Relaxed structures: Pnma Ir3Si4(100) on Pbam PbZrO3(011)

4 cells of Ir3Si4(100) on 1 of PbZrO3(011), with [001] along [100]; the film is strained by +1.6% and −2.7% in the plane and +0.5% along its normal. The learned potential PET-MAD placed the film on the substrate, for up to three pairs of terminations. DFT then relaxed up to 6 Å on each side of the interface, with the rest of the substrate held and the rest of the film rigid, and the same atoms of each slab alone.

The interface (48 Ir, 72 O, 24 Pb, 64 Si and 24 Zr atoms), relaxed in r2SCAN+rVV10:
232
Lattice="5.8805 0 0 0 14.369 0 0 0 53.76" pbc="T T F"
O 1.962 10.779 7.188
O 0.887 3.33 7.499
Pb 0.787 1.227 7.931
Pb 1.995 8.685 7.926
O 4.571 1.221 8.604
Zr 1.446 4.715 8.752
O 3.116 5.752 8.804
O 4.006 8.548 8.84
Zr 1.52 11.809 8.753
O 5.697 12.729 9.181
O 0.09 5.978 9.337
O 2.853 13.033 9.501
O 1.382 10.15 9.885
Zr 4.314 6.905 10.028
Zr 4.43 14.151 10.048
Pb 4.3 3.116 10.113
O 1.877 3.508 10.293
Pb 4.558 10.308 10.298
O 0.413 0.813 10.695
O 3.366 1.279 11.134
O 2.672 7.774 11.233
O 5.533 8.262 11.254
O 4.085 5.456 11.653
Zr 1.476 2.117 11.813
Zr 1.469 9.303 11.848
Pb 1.137 13.052 11.916
Pb 1.73 5.789 11.962
O 4.64 13.194 12.007
O 0.057 10.751 12.446
O 3.015 10.55 12.468
O 5.811 3.183 12.687
O 2.872 3.146 13.09
O 1.622 0.632 13.292
Pb 4.129 0.967 13.524
Zr 4.46 4.531 13.508
Pb 4.649 8.094 13.484
Zr 4.36 11.719 13.504
O 1.176 8.431 13.718
O 2.759 5.789 14.059
O 5.699 6.011 14.213
O 0.182 12.675 14.489
O 3.122 12.897 14.644
O 4.705 10.255 14.984
Pb 1.752 3.35 15.178
Zr 1.52 6.967 15.199
Pb 1.231 10.592 15.218
Zr 1.42 14.155 15.194
O 4.259 3.685 15.41
O 2.94 1.213 15.713
O 0 1.095 15.883
O 2.94 8.07 16.184
O 0 7.952 16.355
O 1.319 5.481 16.657
Pb 4.172 12.943 16.85
Zr 4.46 2.199 16.869
Pb 4.692 5.816 16.89
Zr 4.36 9.38 16.874
O 1.764 13.28 17.083
O 0.182 10.638 17.424
O 3.122 10.86 17.578
O 2.759 3.154 17.855
O 5.699 3.377 18.009
O 4.116 0.735 18.35
Pb 1.189 8.198 18.543
Pb 1.709 1.071 18.583
Zr 1.52 4.634 18.559
Zr 1.42 11.816 18.564
O 4.562 8.533 18.776
O 0 6.062 19.078
O 2.94 5.944 19.248
O 0 12.919 19.55
O 2.94 12.801 19.72
O 1.622 10.33 20.023
Pb 4.649 3.423 20.215
Zr 4.36 7.048 20.234
Zr 4.46 14.229 20.239
Pb 4.129 10.665 20.255
O 1.176 3.759 20.449
O 2.759 1.118 20.789
O 5.699 1.34 20.944
O 0.182 8.003 21.22
O 3.122 8.225 21.374
O 4.705 5.584 21.715
Zr 1.52 2.295 21.929
Pb 1.231 5.92 21.949
Zr 1.42 9.483 21.924
Pb 1.752 13.047 21.909
O 4.28 13.393 22.14
O 2.95 10.934 22.395
O 5.844 10.774 22.599
O 2.944 3.378 22.923
O 0.016 3.339 23.015
O 1.331 0.93 23.491
Pb 4.633 1.011 23.531
Zr 4.373 4.704 23.577
Pb 4.137 8.23 23.604
Zr 4.415 11.844 23.613
O 1.777 8.571 23.776
O 3.018 6.095 24.201
O 0.171 5.924 24.271
O 2.753 12.919 24.447
O 5.696 13.165 24.654
Pb 1.236 3.557 25.116
O 4.073 10.556 25.233
Zr 1.512 7.15 25.297
Zr 1.494 14.287 25.271
O 4.549 3.693 25.439
Pb 1.625 10.639 25.683
O 3.239 0.978 25.773
O 0.102 1.335 26.143
O 3.152 8.111 26.112
O 0.212 8.558 26.059
Zr 4.298 2.313 26.795
Pb 4.389 13.198 26.76
Zr 4.481 9.345 26.903
O 1.582 5.993 27.129
O 1.698 13.178 27.137
O 2.324 2.903 27.261
Pb 4.65 5.993 27.273
O 5.259 11.164 27.637
Si 2.064 9.772 28.571
Si 1.97 2.547 28.791
Si 1.853 6.065 28.753
Si 1.89 13.178 28.768
Si 5.17 11.367 29.306
Si 5.091 4.204 29.439
Si 5.073 7.868 29.418
Si 5.086 0.609 29.524
Ir 1.454 7.94 30.132
Ir 3.833 13.136 30.138
Ir 1.45 0.67 30.162
Ir 3.826 2.414 30.215
Ir 3.789 6.04 30.19
Ir 3.802 9.668 30.186
Ir 1.473 11.376 30.239
Ir 1.442 4.27 30.253
Si 0.171 2.459 31.232
Si 0.158 6.112 31.169
Si 0.118 9.652 31.19
Si 0.184 13.178 31.175
Si 3.163 0.638 31.905
Si 3.185 4.255 31.934
Si 3.147 7.841 31.885
Si 3.192 11.42 31.949
Ir 0.89 0.65 33.029
Ir 4.449 2.437 33.017
Ir 4.447 6.054 32.996
Ir 0.883 7.83 33.027
Ir 4.449 9.612 33.014
Ir 4.454 13.238 32.984
Ir 0.888 4.247 33.061
Ir 0.884 11.438 33.055
Si 2.201 2.445 33.59
Si 2.205 6.047 33.589
Si 2.197 9.627 33.582
Si 2.211 13.227 33.589
Si 4.931 0.652 34.611
Si 4.931 4.244 34.611
Si 4.931 7.836 34.611
Si 4.931 11.428 34.611
Si 1.672 0.651 35.378
Si 1.672 4.243 35.378
Si 1.672 7.835 35.378
Si 1.672 11.428 35.378
Ir 3.314 2.447 35.728
Ir 3.314 6.04 35.728
Ir 3.314 9.632 35.728
Ir 3.314 13.224 35.728
Ir 5.627 0.654 36.916
Ir 5.627 4.247 36.916
Ir 5.627 7.839 36.916
Ir 5.627 11.431 36.916
Si 1.392 2.452 37.27
Si 1.392 6.044 37.27
Si 1.392 9.636 37.27
Si 1.392 13.229 37.27
Si 4.015 2.462 38.036
Si 4.015 6.054 38.036
Si 4.015 9.646 38.036
Si 4.015 13.238 38.036
Si 0.864 0.678 39.04
Si 0.864 4.271 39.04
Si 0.864 7.863 39.04
Si 0.864 11.455 39.04
Ir 2.184 2.479 39.613
Ir 2.184 6.071 39.613
Ir 2.184 9.663 39.613
Ir 2.184 13.256 39.613
Ir 4.495 0.657 39.665
Ir 4.495 4.249 39.665
Ir 4.495 7.841 39.665
Ir 4.495 11.433 39.665
Si 5.796 2.462 40.7
Si 5.796 6.054 40.7
Si 5.796 9.646 40.7
Si 5.796 13.239 40.7
Si 2.857 0.661 41.424
Si 2.857 4.253 41.424
Si 2.857 7.845 41.424
Si 2.857 11.437 41.424
Ir 1.555 2.458 42.442
Ir 1.555 6.05 42.442
Ir 1.555 9.643 42.442
Ir 1.555 13.235 42.442
Ir 5.137 0.659 42.491
Ir 5.137 4.251 42.491
Ir 5.137 7.844 42.491
Ir 5.137 11.436 42.491
Si 3.806 2.457 43.086
Si 3.806 6.049 43.086
Si 3.806 9.641 43.086
Si 3.806 13.233 43.086
Si 1.127 0.663 44.098
Si 1.127 4.256 44.098
Si 1.127 7.848 44.098
Si 1.127 11.44 44.098
Si 4.334 0.661 44.85
Si 4.334 4.253 44.85
Si 4.334 7.845 44.85
Si 4.334 11.437 44.85
Ir 2.797 2.457 45.194
Ir 2.797 6.049 45.194
Ir 2.797 9.641 45.194
Ir 2.797 13.233 45.194
Ir 0.308 0.666 46.254
Ir 0.308 4.258 46.254
Ir 0.308 7.851 46.254
Ir 0.308 11.443 46.254
Si 4.753 2.462 46.633
Si 4.753 6.055 46.633
Si 4.753 9.647 46.633
Si 4.753 13.239 46.633

The strained slab of Pnma Ir3Si4(100) alone (48 Ir and 64 Si atoms), relaxed in r2SCAN+rVV10:
112
Lattice="5.8805 0 0 0 14.369 0 0 0 32" pbc="T T F"
Si 2.034 2.415 7.035
Si 2.035 6.007 7.033
Si 2.034 9.599 7.035
Si 2.034 13.192 7.034
Si 5.13 0.618 7.891
Si 5.13 4.21 7.891
Si 5.13 7.802 7.891
Si 5.13 11.395 7.891
Ir 1.519 0.619 8.534
Ir 1.519 4.211 8.534
Ir 1.519 7.803 8.534
Ir 1.519 11.396 8.534
Ir 3.847 2.414 8.576
Ir 3.847 6.006 8.576
Ir 3.847 9.598 8.576
Ir 3.847 13.191 8.576
Si 0.223 2.415 9.557
Si 0.222 6.007 9.557
Si 0.223 9.599 9.557
Si 0.223 13.192 9.557
Si 3.216 0.619 10.291
Si 3.216 4.211 10.291
Si 3.216 7.803 10.291
Si 3.216 11.395 10.291
Ir 0.946 0.619 11.404
Ir 4.519 2.415 11.372
Ir 0.946 4.211 11.404
Ir 4.519 6.007 11.372
Ir 0.946 7.803 11.404
Ir 4.518 9.6 11.372
Ir 0.946 11.395 11.404
Ir 4.518 13.192 11.372
Si 2.264 2.415 11.957
Si 2.264 6.007 11.957
Si 2.264 9.599 11.957
Si 2.264 13.191 11.957
Si 4.982 0.619 12.977
Si 4.982 4.212 12.977
Si 4.982 7.804 12.977
Si 4.982 11.396 12.977
Si 1.723 0.619 13.745
Si 1.723 4.211 13.745
Si 1.723 7.803 13.745
Si 1.723 11.395 13.745
Ir 3.365 2.415 14.095
Ir 3.365 6.007 14.095
Ir 3.365 9.6 14.095
Ir 3.365 13.192 14.095
Ir 5.678 0.622 15.283
Ir 5.678 4.214 15.283
Ir 5.678 7.807 15.283
Ir 5.678 11.399 15.283
Si 1.442 2.42 15.636
Si 1.442 6.012 15.636
Si 1.442 9.604 15.636
Si 1.442 13.196 15.636
Si 4.066 2.429 16.402
Si 4.066 6.022 16.402
Si 4.066 9.614 16.402
Si 4.066 13.206 16.402
Si 0.915 0.646 17.406
Si 0.915 4.238 17.406
Si 0.915 7.831 17.406
Si 0.915 11.423 17.406
Ir 4.546 0.625 18.031
Ir 2.235 2.447 17.98
Ir 4.546 4.217 18.031
Ir 2.235 6.039 17.98
Ir 4.546 7.809 18.031
Ir 2.235 9.631 17.98
Ir 4.546 11.401 18.031
Ir 2.235 13.223 17.98
Si 5.847 2.429 19.066
Si 5.847 6.022 19.066
Si 5.847 9.614 19.066
Si 5.847 13.206 19.066
Si 2.908 0.628 19.791
Si 2.908 4.221 19.791
Si 2.908 7.813 19.791
Si 2.908 11.405 19.791
Ir 1.606 2.426 20.808
Ir 1.606 6.018 20.808
Ir 1.606 9.61 20.808
Ir 1.606 13.203 20.808
Ir 5.188 0.627 20.857
Ir 5.188 4.219 20.857
Ir 5.188 7.811 20.857
Ir 5.188 11.404 20.857
Si 3.857 2.425 21.453
Si 3.857 6.017 21.453
Si 3.857 9.609 21.453
Si 3.857 13.201 21.453
Si 1.178 0.631 22.464
Si 1.178 4.224 22.464
Si 1.178 7.816 22.464
Si 1.178 11.408 22.464
Si 4.385 0.628 23.217
Si 4.385 4.221 23.217
Si 4.385 7.813 23.217
Si 4.385 11.405 23.217
Ir 2.848 2.424 23.561
Ir 2.848 6.017 23.561
Ir 2.848 9.609 23.561
Ir 2.848 13.201 23.561
Ir 0.359 0.634 24.62
Ir 0.359 4.226 24.62
Ir 0.359 7.818 24.62
Ir 0.359 11.411 24.62
Si 4.804 2.43 24.999
Si 4.804 6.023 24.999
Si 4.804 9.615 24.999
Si 4.804 13.207 24.999

The interface (48 Ir, 72 O, 24 Pb, 64 Si and 24 Zr atoms), relaxed in r2SCAN+rVV10:
232
Lattice="5.8805 0 0 0 14.369 0 0 0 53.76" pbc="T T F"
O 1.962 10.779 7.124
O 0.887 3.33 7.435
Pb 0.787 1.227 7.868
Pb 1.995 8.685 7.863
O 4.571 1.221 8.54
Zr 1.446 4.715 8.688
O 3.116 5.752 8.74
Zr 1.52 11.809 8.689
O 4.006 8.548 8.776
O 5.697 12.729 9.117
O 0.09 5.978 9.273
O 2.853 13.033 9.437
O 1.382 10.15 9.821
Pb 4.3 3.116 10.049
Zr 4.314 6.905 9.964
Zr 4.43 14.151 9.984
O 1.877 3.508 10.229
Pb 4.558 10.308 10.234
O 0.413 0.813 10.632
O 3.366 1.279 11.07
O 2.672 7.774 11.169
O 5.533 8.262 11.19
O 4.085 5.456 11.59
Zr 1.476 2.117 11.75
Zr 1.469 9.303 11.784
Pb 1.73 5.789 11.898
Pb 1.137 13.052 11.852
O 4.64 13.194 11.944
O 3.015 10.55 12.404
O 0.057 10.751 12.382
O 5.811 3.183 12.623
O 2.872 3.146 13.026
O 1.622 0.632 13.228
Zr 4.46 4.531 13.445
Pb 4.649 8.094 13.421
Zr 4.36 11.719 13.44
Pb 4.129 0.967 13.461
O 1.176 8.431 13.654
O 2.759 5.789 13.995
O 5.699 6.011 14.149
O 0.182 12.675 14.426
O 3.122 12.897 14.58
O 4.705 10.255 14.92
Pb 1.752 3.35 15.114
Zr 1.52 6.967 15.135
Zr 1.42 14.155 15.13
Pb 1.231 10.592 15.154
O 4.259 3.685 15.347
O 2.94 1.213 15.649
O 0 1.095 15.819
O 2.94 8.07 16.121
O 0 7.952 16.291
O 1.319 5.481 16.593
Zr 4.46 2.199 16.805
Pb 4.692 5.816 16.826
Zr 4.36 9.38 16.81
Pb 4.172 12.943 16.786
O 1.764 13.28 17.02
O 0.182 10.638 17.36
O 3.122 10.86 17.514
O 2.759 3.154 17.791
O 5.699 3.377 17.945
O 4.116 0.735 18.286
Pb 1.709 1.071 18.52
Zr 1.52 4.634 18.495
Pb 1.189 8.198 18.48
Zr 1.42 11.816 18.5
O 4.562 8.533 18.712
O 0 6.062 19.015
O 2.94 5.944 19.185
O 0 12.919 19.486
O 2.94 12.801 19.656
O 1.622 10.33 19.959
Pb 4.649 3.423 20.151
Zr 4.36 7.048 20.17
Pb 4.129 10.665 20.191
Zr 4.46 14.229 20.175
O 1.176 3.759 20.385
O 2.759 1.118 20.726
O 5.699 1.34 20.88
O 0.182 8.003 21.156
O 3.122 8.225 21.311
O 4.705 5.584 21.651
Pb 1.752 13.047 21.845
Zr 1.52 2.295 21.866
Pb 1.231 5.92 21.885
Zr 1.42 9.483 21.861
O 4.269 13.333 22.062
O 2.987 10.861 22.304
O 0.048 10.752 22.736
O 2.905 3.475 22.861
O 5.88 3.348 22.987
O 1.448 0.836 23.333
Pb 4.681 1 23.53
Zr 4.358 4.724 23.544
Pb 4.216 8.303 23.466
Zr 4.395 11.893 23.602
O 1.779 8.621 23.798
O 0.205 5.989 24.161
O 3.101 6.247 24.283
O 2.592 12.767 24.255
O 5.649 13.171 24.609
O 3.854 10.334 24.976
Pb 1.28 3.609 25.142
Pb 1.484 10.79 25.116
Zr 1.421 7.145 25.232
Zr 1.532 14.287 25.19
O 4.498 3.768 25.42
O 3.331 0.854 25.651
O 0.184 1.462 25.723
O 5.66 8.281 25.86
Zr 4.402 2.269 26.692
O 2.354 8.865 26.83
Zr 4.406 9.432 26.8
O 1.74 5.912 26.913
O 5.211 11.204 27.007
O 1.859 13.07 26.951
O 2.436 2.773 27.112
Pb 4.378 13.29 27.319
Pb 4.452 5.714 27.473
Si 1.772 9.182 28.398
Si 1.707 2.273 28.479
Si 1.339 5.714 28.534
Si 1.428 12.95 28.56
Ir 0.174 10.908 28.923
Ir 0.061 0.618 29.02
Ir 5.83 3.74 28.995
Ir 0.008 7.728 29.047
Ir 3.573 9.239 30.007
Ir 3.528 2.121 30.069
Ir 3.402 5.669 30.102
Ir 3.475 12.888 30.075
Si 1.992 11.034 30.34
Si 1.972 0.344 30.351
Si 1.87 3.885 30.407
Si 1.934 7.497 30.369
Si 5.261 11.052 31.099
Si 5.132 0.309 31.177
Si 5.135 3.88 31.197
Si 5.121 7.481 31.207
Si 2.465 2.098 32.144
Si 2.476 9.292 32.108
Si 2.437 12.863 32.147
Si 2.413 5.689 32.194
Ir 1.137 0.302 32.754
Ir 1.122 3.877 32.803
Ir 4.68 5.684 32.841
Ir 1.131 7.511 32.768
Ir 4.702 9.312 32.828
Ir 1.148 11.065 32.791
Ir 4.697 12.85 32.823
Ir 4.698 2.088 32.867
Si 3.398 0.284 33.825
Si 3.39 3.882 33.842
Si 3.4 7.508 33.828
Si 3.386 11.08 33.83
Si 0.473 2.1 34.581
Si 0.473 5.692 34.581
Si 0.473 9.284 34.581
Si 0.473 12.877 34.581
Ir 1.776 0.321 35.62
Ir 1.776 3.913 35.62
Ir 1.776 7.506 35.62
Ir 1.776 11.098 35.62
Ir 4.085 2.079 35.668
Ir 4.085 5.671 35.668
Ir 4.085 9.263 35.668
Ir 4.085 12.856 35.668
Si 5.405 0.286 36.242
Si 5.405 3.878 36.242
Si 5.405 7.471 36.242
Si 5.405 11.063 36.242
Si 2.26 2.103 37.248
Si 2.26 5.695 37.248
Si 2.26 9.288 37.248
Si 2.26 12.88 37.248
Si 4.881 2.102 38.015
Si 4.881 5.695 38.015
Si 4.881 9.287 38.015
Si 4.881 12.879 38.015
Ir 0.643 0.306 38.365
Ir 0.643 3.899 38.365
Ir 0.643 7.491 38.365
Ir 0.643 11.083 38.365
Ir 2.956 2.106 39.553
Ir 2.956 5.698 39.553
Ir 2.956 9.29 39.553
Ir 2.956 12.883 39.553
Si 4.601 0.311 39.907
Si 4.601 3.903 39.907
Si 4.601 7.496 39.907
Si 4.601 11.088 39.907
Si 1.344 0.321 40.673
Si 1.344 3.913 40.673
Si 1.344 7.505 40.673
Si 1.344 11.098 40.673
Si 4.073 2.112 41.688
Si 4.073 5.705 41.688
Si 4.073 9.297 41.688
Si 4.073 12.889 41.688
Ir 5.391 0.317 42.248
Ir 5.391 3.91 42.248
Ir 5.391 7.502 42.248
Ir 5.391 11.094 42.248
Ir 1.815 2.116 42.261
Ir 1.815 5.709 42.261
Ir 1.815 9.301 42.261
Ir 1.815 12.893 42.261
Si 3.12 0.317 43.349
Si 3.12 3.91 43.349
Si 3.12 7.502 43.349
Si 3.12 11.094 43.349
Si 0.241 2.111 44.099
Si 0.241 5.703 44.099
Si 0.241 9.296 44.099
Si 0.241 12.888 44.099
Ir 4.824 0.314 45.104
Ir 2.521 2.108 45.069
Ir 4.824 3.907 45.104
Ir 2.521 5.7 45.069
Ir 4.824 7.499 45.104
Ir 2.521 9.292 45.069
Ir 4.824 11.091 45.104
Ir 2.521 12.884 45.069
Si 1.215 0.314 45.746
Si 1.215 3.906 45.746
Si 1.215 7.498 45.746
Si 1.215 11.091 45.746
Si 4.275 2.112 46.648
Si 4.275 5.704 46.648
Si 4.275 9.296 46.648
Si 4.275 12.888 46.648

The strained slab of Pnma Ir3Si4(100) alone (48 Ir and 64 Si atoms), relaxed in r2SCAN+rVV10:
112
Lattice="5.8805 0 0 0 14.369 0 0 0 32" pbc="T T F"
Si 1.82 2.139 6.884
Si 1.82 9.324 6.884
Si 1.173 5.731 7.212
Si 1.173 12.916 7.212
Ir 0.107 0.624 7.441
Ir 0.107 3.655 7.441
Ir 0.107 7.808 7.441
Ir 0.107 10.839 7.441
Ir 3.612 2.138 8.488
Ir 3.319 5.732 8.476
Ir 3.612 9.323 8.488
Ir 3.319 12.916 8.476
Si 1.946 0.411 8.822
Si 1.947 3.867 8.822
Si 1.946 7.595 8.822
Si 1.947 11.052 8.822
Si 5.153 0.331 9.583
Si 5.153 3.944 9.584
Si 5.153 7.516 9.583
Si 5.153 11.129 9.584
Si 2.503 2.139 10.578
Si 2.455 5.731 10.592
Si 2.503 9.323 10.578
Si 2.455 12.916 10.592
Ir 1.157 0.357 11.183
Ir 1.157 3.922 11.183
Ir 4.726 5.731 11.218
Ir 1.157 7.541 11.183
Ir 1.157 11.106 11.183
Ir 4.726 12.916 11.218
Ir 4.726 2.138 11.262
Ir 4.726 9.322 11.262
Si 3.429 0.343 12.249
Si 3.43 3.934 12.249
Si 3.429 7.527 12.249
Si 3.43 11.119 12.249
Si 0.496 2.141 12.989
Si 0.496 5.734 12.989
Si 0.496 9.326 12.989
Si 0.496 12.918 12.989
Ir 1.799 0.363 14.027
Ir 1.799 3.955 14.027
Ir 1.799 7.547 14.027
Ir 1.799 11.14 14.027
Ir 4.108 2.12 14.076
Ir 4.108 5.713 14.076
Ir 4.108 9.305 14.076
Ir 4.108 12.897 14.076
Si 5.429 0.328 14.65
Si 5.429 3.92 14.65
Si 5.429 7.512 14.65
Si 5.429 11.104 14.65
Si 2.283 2.145 15.655
Si 2.283 5.737 15.655
Si 2.283 9.329 15.655
Si 2.283 12.921 15.655
Si 4.904 2.144 16.423
Si 4.904 5.736 16.423
Si 4.904 9.329 16.423
Si 4.904 12.921 16.423
Ir 0.666 0.348 16.773
Ir 0.666 3.94 16.773
Ir 0.666 7.533 16.773
Ir 0.666 11.125 16.773
Ir 2.979 2.147 17.961
Ir 2.979 5.74 17.961
Ir 2.979 9.332 17.961
Ir 2.979 12.924 17.961
Si 4.624 0.353 18.315
Si 4.624 3.945 18.315
Si 4.624 7.537 18.315
Si 4.624 11.129 18.315
Si 1.367 0.362 19.081
Si 1.367 3.955 19.081
Si 1.367 7.547 19.081
Si 1.367 11.139 19.081
Si 4.097 2.154 20.096
Si 4.097 5.746 20.096
Si 4.097 9.338 20.096
Si 4.097 12.931 20.096
Ir 5.414 0.359 20.656
Ir 1.838 2.158 20.669
Ir 5.414 3.951 20.656
Ir 1.838 5.75 20.669
Ir 5.414 7.543 20.656
Ir 1.838 9.343 20.669
Ir 5.414 11.136 20.656
Ir 1.838 12.935 20.669
Si 3.144 0.359 21.757
Si 3.144 3.951 21.757
Si 3.144 7.543 21.757
Si 3.144 11.136 21.757
Si 0.265 2.153 22.507
Si 0.265 5.745 22.507
Si 0.265 9.337 22.507
Si 0.265 12.929 22.507
Ir 4.847 0.356 23.512
Ir 2.544 2.149 23.477
Ir 4.847 3.948 23.512
Ir 2.544 5.742 23.477
Ir 4.847 7.54 23.512
Ir 2.544 9.334 23.477
Ir 4.847 11.133 23.512
Ir 2.544 12.926 23.477
Si 1.239 0.355 24.154
Si 1.239 3.948 24.154
Si 1.239 7.54 24.154
Si 1.239 11.132 24.154
Si 4.298 2.153 25.056
Si 4.298 5.745 25.056
Si 4.298 9.338 25.056
Si 4.298 12.93 25.056

The interface (48 Ir, 72 O, 24 Pb, 64 Si and 24 Zr atoms), relaxed in r2SCAN+rVV10:
232
Lattice="5.8805 0 0 0 14.369 0 0 0 53.76" pbc="T T F"
O 1.962 10.779 7.097
O 0.887 3.33 7.408
Pb 0.787 1.227 7.84
Pb 1.995 8.685 7.835
O 4.571 1.221 8.513
Zr 1.446 4.715 8.661
O 3.116 5.752 8.713
O 4.006 8.548 8.749
Zr 1.52 11.809 8.662
O 5.697 12.729 9.09
O 0.09 5.978 9.246
O 2.853 13.033 9.41
O 1.382 10.15 9.794
Zr 4.314 6.905 9.937
Pb 4.3 3.116 10.022
Zr 4.43 14.151 9.957
O 1.877 3.508 10.202
Pb 4.558 10.308 10.207
O 0.413 0.813 10.604
O 3.366 1.279 11.043
O 2.672 7.774 11.142
O 5.533 8.262 11.163
O 4.085 5.456 11.563
Zr 1.476 2.117 11.723
Zr 1.469 9.303 11.757
Pb 1.137 13.052 11.825
Pb 1.73 5.789 11.871
O 4.64 13.194 11.916
O 3.015 10.55 12.377
O 0.057 10.751 12.355
O 5.811 3.183 12.596
O 2.872 3.146 12.999
O 1.622 0.632 13.201
Pb 4.129 0.967 13.433
Zr 4.46 4.531 13.418
Pb 4.649 8.094 13.393
Zr 4.36 11.719 13.413
O 1.176 8.431 13.627
O 2.759 5.789 13.968
O 5.699 6.011 14.122
O 0.182 12.675 14.399
O 3.122 12.897 14.553
O 4.705 10.255 14.893
Pb 1.752 3.35 15.087
Zr 1.52 6.967 15.108
Pb 1.231 10.592 15.127
Zr 1.42 14.155 15.103
O 4.259 3.685 15.319
O 2.94 1.213 15.622
O 0 1.095 15.792
O 2.94 8.07 16.094
O 0 7.952 16.264
O 1.319 5.481 16.566
Zr 4.46 2.199 16.778
Pb 4.692 5.816 16.799
Zr 4.36 9.38 16.783
Pb 4.172 12.943 16.759
O 1.764 13.28 16.992
O 0.182 10.638 17.333
O 3.122 10.86 17.487
O 2.759 3.154 17.764
O 5.699 3.377 17.918
O 4.116 0.735 18.259
Pb 1.709 1.071 18.492
Zr 1.52 4.634 18.468
Pb 1.189 8.198 18.452
Zr 1.42 11.816 18.473
O 4.562 8.533 18.685
O 0 6.062 18.988
O 2.94 5.944 19.157
O 0 12.919 19.459
O 2.94 12.801 19.629
O 1.622 10.33 19.932
Pb 4.649 3.423 20.124
Zr 4.36 7.048 20.143
Zr 4.46 14.229 20.148
Pb 4.129 10.665 20.164
O 1.176 3.759 20.358
O 2.759 1.118 20.698
O 5.699 1.34 20.853
O 0.182 8.003 21.129
O 3.122 8.225 21.283
O 4.705 5.584 21.624
Zr 1.52 2.295 21.838
Zr 1.42 9.483 21.834
Pb 1.752 13.047 21.818
Pb 1.231 5.92 21.858
O 4.24 13.346 22.012
O 2.956 10.873 22.374
O 5.878 10.758 22.588
O 2.903 3.452 22.899
O 5.86 3.286 23.023
O 1.374 0.896 23.31
Pb 4.635 0.978 23.498
Zr 4.403 4.727 23.548
Pb 4.236 8.274 23.467
Zr 4.444 11.907 23.572
O 1.688 8.567 23.693
O 0.259 5.871 24.067
O 3.136 6.188 24.274
O 2.711 12.888 24.358
O 5.686 13.229 24.455
Pb 1.289 3.448 24.996
O 4.229 10.522 25.136
Pb 1.674 10.621 25.101
Zr 1.484 7.146 25.206
Zr 1.459 14.262 25.156
O 4.575 3.884 25.615
O 3.05 1.191 25.659
O 0.035 1.507 25.683
O 5.539 7.991 25.777
O 2.69 8.547 26.238
Zr 4.324 2.176 26.732
Zr 4.468 9.257 26.771
O 1.331 6.251 27.055
O 0.398 10.507 27.103
O 1.218 13.619 27.086
Pb 4.349 5.67 27.241
O 2.478 3.269 27.517
Pb 3.978 12.443 27.545
Si 1.208 3.239 28.573
Si 1.118 6.691 28.623
Si 0.818 13.982 28.606
Si 0.886 10.444 28.66
Ir 5.636 1.594 29.339
Ir 3.304 10.427 29.54
Ir 5.766 4.9 29.63
Ir 5.602 8.496 29.62
Ir 3.392 6.877 29.742
Ir 3.399 3.098 29.829
Ir 3.403 14.144 29.769
Ir 5.608 12.213 29.851
Si 1.98 8.631 30.023
Si 2.056 12.279 30.103
Si 1.899 1.4 30.157
Si 2.164 4.991 30.211
Si 5.15 10.307 31.207
Si 5.271 3.171 31.314
Si 5.312 6.725 31.253
Si 5.257 14.1 31.26
Si 2.584 10.379 31.928
Si 2.578 3.166 32.037
Si 2.579 6.813 31.999
Si 2.583 13.964 32.013
Ir 0.967 8.583 32.349
Ir 0.901 1.372 32.367
Ir 0.963 4.999 32.383
Ir 1.028 12.162 32.403
Ir 4.502 6.771 33.544
Ir 4.505 10.359 33.541
Ir 4.524 3.19 33.58
Ir 4.512 13.965 33.566
Si 2.87 1.383 33.897
Si 2.873 4.984 33.896
Si 2.866 8.583 33.881
Si 2.883 12.152 33.9
Si 0.26 1.396 34.671
Si 0.26 4.989 34.671
Si 0.26 8.581 34.671
Si 0.26 12.173 34.671
Si 3.408 3.177 35.676
Si 3.408 6.769 35.676
Si 3.408 10.361 35.676
Si 3.408 13.954 35.676
Ir 2.087 1.376 36.249
Ir 2.087 4.968 36.249
Ir 2.087 8.56 36.249
Ir 2.087 12.152 36.249
Ir 5.655 3.205 36.302
Ir 5.655 6.797 36.302
Ir 5.655 10.389 36.302
Ir 5.655 13.982 36.302
Si 4.357 1.397 37.338
Si 4.357 4.989 37.338
Si 4.357 8.582 37.338
Si 4.357 12.174 37.338
Si 1.418 3.195 38.059
Si 1.418 6.788 38.059
Si 1.418 10.38 38.059
Si 1.418 13.972 38.059
Ir 2.72 1.417 39.097
Ir 5.029 3.175 39.146
Ir 2.72 5.009 39.097
Ir 5.029 6.767 39.146
Ir 2.72 8.601 39.097
Ir 5.029 10.359 39.146
Ir 2.72 12.194 39.097
Ir 5.029 13.951 39.146
Si 0.469 1.382 39.72
Si 0.469 4.974 39.72
Si 0.469 8.566 39.72
Si 0.469 12.159 39.72
Si 3.204 3.199 40.725
Si 3.204 6.791 40.725
Si 3.204 10.383 40.725
Si 3.204 13.976 40.725
Si 5.825 3.198 41.493
Si 5.825 6.79 41.493
Si 5.825 10.383 41.493
Si 5.825 13.975 41.493
Ir 1.589 1.404 41.84
Ir 1.589 4.996 41.84
Ir 1.589 8.589 41.84
Ir 1.589 12.181 41.84
Ir 3.951 3.203 43.012
Ir 3.951 6.795 43.012
Ir 3.951 10.387 43.012
Ir 3.951 13.979 43.012
Si 5.558 1.405 43.422
Si 5.558 4.997 43.422
Si 5.558 8.589 43.422
Si 5.558 12.182 43.422
Si 2.31 1.407 44.133
Si 2.31 4.999 44.133
Si 2.31 8.591 44.133
Si 2.31 12.184 44.133
Si 5.028 3.199 45.247
Si 5.028 6.791 45.247
Si 5.028 10.383 45.247
Si 5.028 13.976 45.247
Ir 0.448 1.403 45.696
Ir 2.732 3.201 45.677
Ir 0.448 4.995 45.696
Ir 2.732 6.793 45.677
Ir 0.448 8.588 45.696
Ir 2.732 10.385 45.677
Ir 0.448 12.18 45.696
Ir 2.732 13.977 45.677
Si 3.974 1.404 46.664
Si 3.974 4.997 46.664
Si 3.974 8.589 46.664
Si 3.974 12.181 46.664
